Relaxed surfaces of DyMo4Fe8 (I4/mmm)

Miller indices refer to the conventional cell with roughly a = 8.7 Å, c = 4.9 Å. A slab's termination, or an adsorbate's site, needn't be the most stable one. Unless it was free, the lattice is the bulk crystal's, which may come from another functional.

A (110) slab (2 Dy, 16 Fe and 8 Mo atoms, net moment 38.4 μB), relaxed in r2SCAN with the first 11 atoms held:
26
Lattice="4.9263 0 0 2.4631 6.1165 0 0 0 26.299" pbc="T T F"
Fe 2.463 1.274 11.238
Fe 4.926 4.842 11.238
Dy 0 0 12.512
Fe 1.232 3.058 12.512
Fe 3.695 3.058 12.512
Fe 2.463 1.274 13.787
Fe 4.926 4.842 13.787
Mo 4.926 2.21 14.722
Mo 2.463 3.907 14.722
Fe 1.232 0 15.571
Fe 3.695 0 15.571
Fe 4.926 1.336 7.757
Fe 2.463 4.781 7.757
Mo 2.463 2.24 8.563
Mo 4.926 3.877 8.563
Fe 1.215 0 9.469
Fe 3.711 0 9.469
Mo 4.926 2.264 10.307
Mo 2.463 3.853 10.307
Mo 2.463 2.207 16.423
Mo 4.926 3.909 16.423
Fe 4.926 1.273 17.328
Fe 2.463 4.844 17.328
Dy 2.463 0 18.52
Fe 1.232 3.058 18.594
Fe 3.695 3.058 18.594

A (100) slab (3 Dy, 24 Fe and 12 Mo atoms, net moment 54.9 μB), relaxed in r2SCAN with the first 13 atoms held:
39
Lattice="4.9263 0 0 0 8.6501 0 0 0 27.1154" pbc="T T F"
Mo 2.463 1.2 11.995
Fe 0 2.523 11.995
Dy 2.463 4.325 11.995
Fe 0 6.127 11.995
Mo 2.463 7.45 11.995
Mo 0 0 13.195
Fe 0 4.325 13.797
Fe 1.232 2.163 14.158
Fe 3.695 2.163 14.158
Fe 1.232 6.488 14.158
Fe 3.695 6.488 14.158
Fe 2.463 0 14.518
Mo 2.463 4.325 15.12
Dy 0 0 7.803
Fe 2.463 1.891 7.756
Mo 0 3.18 7.771
Mo 0 5.47 7.771
Fe 2.463 6.759 7.756
Mo 2.463 4.325 8.633
Fe 2.463 0 9.488
Fe 1.242 2.185 9.847
Fe 3.684 2.185 9.847
Fe 1.242 6.465 9.847
Fe 3.684 6.465 9.847
Fe 0 4.325 10.183
Mo 0 0 10.81
Dy 0 0 16.265
Fe 2.463 1.854 16.291
Mo 0 3.122 16.32
Mo 0 5.529 16.32
Fe 2.463 6.796 16.291
Mo 2.463 4.325 17.59
Fe 2.463 0 18.001
Fe 1.193 2.044 18.433
Fe 3.733 2.044 18.433
Fe 1.193 6.606 18.433
Fe 3.733 6.606 18.433
Fe 0 4.325 18.738
Mo 0 0 19.335

A (101) slab (3 Dy, 24 Fe and 12 Mo atoms, net moment 57.1 μB), relaxed in r2SCAN with the first 13 atoms held:
39
Lattice="6.5939 0 0 0.9201 6.5294 0 0 0 26.9336" pbc="T T F"
Dy 0 0 11.951
Fe 3.297 0 11.951
Mo 4.544 2.359 11.951
Fe 0.46 3.265 11.951
Mo 2.97 4.17 11.951
Fe 5.412 4.703 13.199
Mo 2.05 1.781 13.497
Fe 4.492 0.561 14.091
Fe 6.134 2.465 14.091
Fe 1.182 4.37 14.091
Fe 3.297 5.73 14.091
Mo 3.624 3.149 14.685
Fe 0.262 0.227 14.983
Dy 1.877 1.631 7.657
Fe 5.154 1.609 7.676
Fe 2.312 4.879 7.676
Mo 6.35 3.984 7.834
Mo 4.831 5.732 7.834
Fe 7.251 6.301 8.856
Mo 3.878 3.37 9.129
Fe 4.216 0.809 9.821
Fe 6.36 2.116 9.806
Fe 1.389 4.062 9.821
Fe 2.982 6.003 9.806
Mo 5.434 4.722 10.412
Fe 2.119 1.841 10.694
Mo 2.711 0.761 16.247
Fe 5.202 1.673 16.228
Mo 1.132 2.578 16.247
Fe 2.383 4.918 16.228
Dy 5.658 4.917 16.235
Fe 3.614 3.14 17.589
Mo 0.239 0.208 17.737
Fe 4.346 0.765 18.361
Fe 5.968 2.711 18.372
Fe 1.364 4.197 18.361
Fe 3.517 5.532 18.372
Mo 1.84 1.599 18.782
Fe 5.804 5.044 19.16

A (211) slab (4 Dy, 32 Fe and 16 Mo atoms, net moment 76.9 μB), relaxed in r2SCAN with the first 21 atoms held:
52
Lattice="6.5939 0 0 -2.7603 9.1867 0 0 0 27.2982" pbc="T T F"
Mo 0.21 5.497 11.556
Fe 4.492 0.501 11.768
Mo -0.71 8.331 11.812
Fe 0.262 1.212 12.402
Fe 1.457 3.41 12.656
Dy 4.754 3.41 12.656
Fe 3.374 8.003 12.656
Fe 2.652 5.608 12.909
Fe -1.578 6.318 13.543
Mo 0.864 7.675 13.5
Mo 2.704 1.322 13.755
Fe 5.214 0.521 14.177
Fe 0.537 5.114 14.177
Mo -1.63 8.906 14.599
Fe 2.652 3.911 14.811
Mo 0.21 2.554 14.854
Fe 5.015 4.621 15.445
Fe 4.294 2.226 15.698
Fe -0.383 6.819 15.698
Dy 2.913 6.819 15.698
Fe 0.811 9.017 15.952
Mo 3.498 3.864 7.842
Fe -0.444 2.914 8.14
Fe 1.469 7.442 8.136
Mo 2.114 2.246 8.596
Mo 1.15 4.927 8.761
Fe 3.564 6.26 8.762
Fe -0.628 6.978 9.387
Dy -2.75 9.171 9.536
Fe 3.302 0.023 9.551
Fe -1.383 4.611 9.649
Fe 4.466 2.202 9.81
Fe 0.224 2.873 10.502
Mo 2.659 4.287 10.509
Mo 1.774 7.119 10.687
Fe 2.369 1.69 11.137
Fe 4.285 6.314 11.131
Mo 1.78 1.892 16.545
Fe 5.929 0.541 16.612
Mo 0.858 4.741 16.775
Fe 3.378 3.945 17.182
Fe -1.293 8.497 17.259
Mo -0.711 3.124 17.71
Mo -1.56 5.938 17.87
Fe 0.806 7.313 17.872
Fe 3.136 8.082 18.373
Fe 0.521 1.086 18.701
Dy 3.744 1.065 18.713
Fe 2.511 5.701 18.659
Fe 1.749 3.304 18.914
Mo 0.013 5.134 19.396
Fe 4.084 4.02 19.527
